Relaxed crystal structures

Nb2Co3Ge (P63/mmc), relaxed in r2SCAN+rVV10:
{"group": "P6_3/mmc", "cell": {"a": 4.826, "c": 8.052}, "sites": [["Nb", "4f", "1/3", "2/3", 0.0692], ["Co", "6h", 0.8269, 0.6538, 0.25], ["Ge", "2a", 0, 0, 0]]}

Sr2Zn3Ge (Pmm2), relaxed in r2SCAN+rVV10:
{"group": "Pmm2", "cell": {"a": 4.295, "b": 4.5, "c": 7.641}, "sites": [["Sr", "1a", 0, 0, 0], ["Sr", "1c", 0.5, 0, 0.483], ["Zn", "1b", 0, 0.5, 0.321], ["Zn", "1b", 0, 0.5, 0.653], ["Zn", "1d", 0.5, 0.5, 0.8297], ["Ge", "1d", 0.5, 0.5, 0.1569]]}

Zn (P63/mmc), no spin, relaxed in r2SCAN+rVV10:
{"group": "P6_3/mmc", "cell": {"a": 2.616, "c": 4.75}, "sites": [["Zn", "2c", "1/3", "2/3", 0.25]]}

Ca2Ga3Ge (Pmm2), relaxed in r2SCAN+rVV10:
{"group": "Pmm2", "cell": {"a": 4.194, "b": 4.406, "c": 7.245}, "sites": [["Ca", "1a", 0, 0, 0], ["Ca", "1c", 0.5, 0, 0.4953], ["Ga", "1b", 0, 0.5, 0.3366], ["Ga", "1b", 0, 0.5, 0.668], ["Ga", "1d", 0.5, 0.5, 0.8261], ["Ge", "1d", 0.5, 0.5, 0.1612]]}

Ca2Ga3Ge (P3m1), relaxed in r2SCAN+rVV10:
{"group": "P3m1", "cell": {"a": 4.185, "c": 8.847}, "sites": [["Ca", "1a", 0, 0, 0], ["Ca", "1a", 0, 0, 0.4859], ["Ga", "1b", "1/3", "2/3", 0.2474], ["Ga", "1c", "2/3", "1/3", 0.2414], ["Ga", "1b", "1/3", "2/3", 0.7071], ["Ge", "1c", "2/3", "1/3", 0.774]]}

Ni2Zn3Ge (Fd-3m), relaxed in r2SCAN+rVV10:
{"group": "Fd-3m", "origin": 2, "cell": {"a": 10.714}, "sites": [["Ni", "32e", 0.2135, 0.2135, 0.2135], ["Zn", "48f", 0.4412, 0.125, 0.125], ["Ge", "16c", 0, 0, 0]]}

Ta2V3Ge (P63/mmc), relaxed in r2SCAN+rVV10:
{"group": "P6_3/mmc", "cell": {"a": 4.95, "c": 8.366}, "sites": [["Ta", "4f", "1/3", "2/3", 0.0621], ["V", "6h", 0.8271, 0.6542, 0.25], ["Ge", "2a", 0, 0, 0]]}

V (Im-3m), no spin, relaxed in r2SCAN+rVV10:
{"group": "Im-3m", "cell": {"a": 2.975}, "sites": [["V", "2a", 0, 0, 0]]}

Ta (Im-3m), no spin, relaxed in r2SCAN+rVV10:
{"group": "Im-3m", "cell": {"a": 3.295}, "sites": [["Ta", "2a", 0, 0, 0]]}

Sr2Zn3Ge (Fmmm), relaxed in r2SCAN+rVV10:
{"group": "Fmmm", "cell": {"a": 8.916, "b": 15.244, "c": 8.551}, "sites": [["Sr", "8i", 0, 0, 0.2401], ["Sr", "8f", 0.25, 0.25, 0.25], ["Zn", "8h", 0, 0.1688, 0], ["Zn", "16o", 0.2546, 0.0829, 0], ["Ge", "8h", 0, 0.3347, 0]]}
